Relaxed structures: Ba2CdH6

One point defect at a time was put into Ba2CdH6: H vacancy (12-fold site); Ba vacancy. The perfect cell has 45 atoms. Its lattice was held, and the atoms relaxed.

Ba2CdH6 (I4/mmm), relaxed in r2SCAN+rVV10:
{"group": "I4/mmm", "cell": {"a": 4.207, "c": 14.813}, "sites": [["Ba", "4e", 0, 0, 0.3517], ["Cd", "2a", 0, 0, 0], ["H", "4c", 0, 0.5, 0], ["H", "4d", 0, 0.5, 0.25], ["H", "4e", 0, 0, 0.1266]]}

A neutral H vacancy (12-fold site) in Ba2CdH6 (I4/mmm), 45-atom cell, spin-polarized, relaxed in r2SCAN:
{"group": "I-4", "cell": {"a": 9.461, "c": 14.948}, "sites": [["Ba", "4e", 0, 0, 0.3514], ["Ba", "8g", 0.0996, 0.7003, 0.8512], ["Ba", "8g", 0.1011, 0.7015, 0.1474], ["Cd", "2a", 0, 0, 0], ["Cd", "8g", 0.0995, 0.6989, 0.4995], ["H", "2d", 0, 0.5, 0.75], ["H", "4e", 0, 0, 0.1254], ["H", "4f", 0, 0.5, 0.5021], ["H", "8g", 0.0951, 0.6928, 0.3734], ["H", "8g", 0.0963, 0.202, 0.001], ["H", "8g", 0.0993, 0.2003, 0.2498], ["H", "8g", 0.1004, 0.1998, 0.7495], ["H", "8g", 0.1012, 0.2002, 0.5013], ["H", "8g", 0.1012, 0.7008, 0.6254]]}

A neutral H vacancy (12-fold site) in Ba2CdH6 (I4/mmm), 45-atom cell, spin-polarized, relaxed in PBEsol:
{"group": "I-4", "cell": {"a": 9.324, "c": 14.567}, "sites": [["Ba", "4e", 0, 0, 0.3523], ["Ba", "8g", 0.0999, 0.7005, 0.8512], ["Ba", "8g", 0.1022, 0.7029, 0.1459], ["Cd", "2a", 0, 0, 0], ["Cd", "8g", 0.0989, 0.6986, 0.4992], ["H", "2d", 0, 0.5, 0.75], ["H", "4e", 0, 0, 0.1291], ["H", "4f", 0, 0.5, 0.5024], ["H", "8g", 0.0936, 0.6884, 0.3687], ["H", "8g", 0.0972, 0.2016, 0.0006], ["H", "8g", 0.0982, 0.2012, 0.25], ["H", "8g", 0.1004, 0.1992, 0.7496], ["H", "8g", 0.1013, 0.2001, 0.5014], ["H", "8g", 0.1016, 0.701, 0.6293]]}

A neutral H vacancy (12-fold site) in Ba2CdH6 (I4/mmm), 45-atom cell, spin-polarized, relaxed in r2SCAN+rVV10:
{"group": "I-4", "cell": {"a": 9.408, "c": 14.813}, "sites": [["Ba", "4e", 0, 0, 0.3518], ["Ba", "8g", 0.0995, 0.7003, 0.8515], ["Ba", "8g", 0.101, 0.7013, 0.1473], ["Cd", "2a", 0, 0, 0], ["Cd", "8g", 0.0997, 0.6991, 0.4994], ["H", "2d", 0, 0.5, 0.75], ["H", "4e", 0, 0, 0.1265], ["H", "4f", 0, 0.5, 0.5017], ["H", "8g", 0.0953, 0.6928, 0.3719], ["H", "8g", 0.097, 0.2018, 0.001], ["H", "8g", 0.0993, 0.2002, 0.2498], ["H", "8g", 0.1004, 0.1997, 0.7495], ["H", "8g", 0.1008, 0.7006, 0.6265], ["H", "8g", 0.101, 0.2, 0.5011]]}

A neutral Ba vacancy in Ba2CdH6 (I4/mmm), 45-atom cell, relaxed in r2SCAN:
{"group": "I4", "cell": {"a": 9.461, "c": 14.948}, "sites": [["Ba", "2a", 0, 0, 0.5525], ["Ba", "8c", 0.099, 0.7014, 0.049], ["Ba", "8c", 0.1088, 0.6971, 0.3483], ["Cd", "2a", 0, 0, 0.1998], ["Cd", "8c", 0.097, 0.704, 0.701], ["H", "2a", 0, 0, 0.0783], ["H", "2a", 0, 0, 0.3221], ["H", "4b", 0, 0.5, 0.1969], ["H", "4b", 0, 0.5, 0.4481], ["H", "8c", 0.0947, 0.1995, 0.4486], ["H", "8c", 0.0969, 0.705, 0.5778], ["H", "8c", 0.0992, 0.1992, 0.1978], ["H", "8c", 0.104, 0.6857, 0.8219], ["H", "8c", 0.1057, 0.2088, 0.6964], ["H", "8c", 0.1102, 0.2182, 0.9614]]}

A neutral Ba vacancy in Ba2CdH6 (I4/mmm), 45-atom cell, relaxed in PBEsol:
{"group": "I4", "cell": {"a": 9.324, "c": 14.567}, "sites": [["Ba", "2a", 0, 0, 0.554], ["Ba", "8c", 0.0991, 0.7012, 0.0498], ["Ba", "8c", 0.1072, 0.6977, 0.3474], ["Cd", "2a", 0, 0, 0.2], ["Cd", "8c", 0.0973, 0.7038, 0.7011], ["H", "2a", 0, 0, 0.0749], ["H", "2a", 0, 0, 0.3263], ["H", "4b", 0, 0.5, 0.1976], ["H", "4b", 0, 0.5, 0.4481], ["H", "8c", 0.0953, 0.1993, 0.4489], ["H", "8c", 0.0982, 0.7031, 0.5735], ["H", "8c", 0.1002, 0.1994, 0.1983], ["H", "8c", 0.1036, 0.6856, 0.8259], ["H", "8c", 0.1053, 0.208, 0.6958], ["H", "8c", 0.1099, 0.2178, 0.9606]]}

A neutral Ba vacancy in Ba2CdH6 (I4/mmm), 45-atom cell, relaxed in r2SCAN+rVV10:
{"group": "I4", "cell": {"a": 9.408, "c": 14.813}, "sites": [["Ba", "2a", 0, 0, 0.5531], ["Ba", "8c", 0.0987, 0.7017, 0.0491], ["Ba", "8c", 0.1083, 0.6974, 0.3479], ["Cd", "2a", 0, 0, 0.2002], ["Cd", "8c", 0.0969, 0.7042, 0.7012], ["H", "2a", 0, 0, 0.0773], ["H", "2a", 0, 0, 0.3239], ["H", "4b", 0, 0.5, 0.1974], ["H", "4b", 0, 0.5, 0.4482], ["H", "8c", 0.095, 0.1995, 0.4488], ["H", "8c", 0.0975, 0.704, 0.5764], ["H", "8c", 0.0996, 0.1993, 0.1983], ["H", "8c", 0.1037, 0.6862, 0.8236], ["H", "8c", 0.1053, 0.2082, 0.6962], ["H", "8c", 0.1093, 0.2163, 0.9601]]}
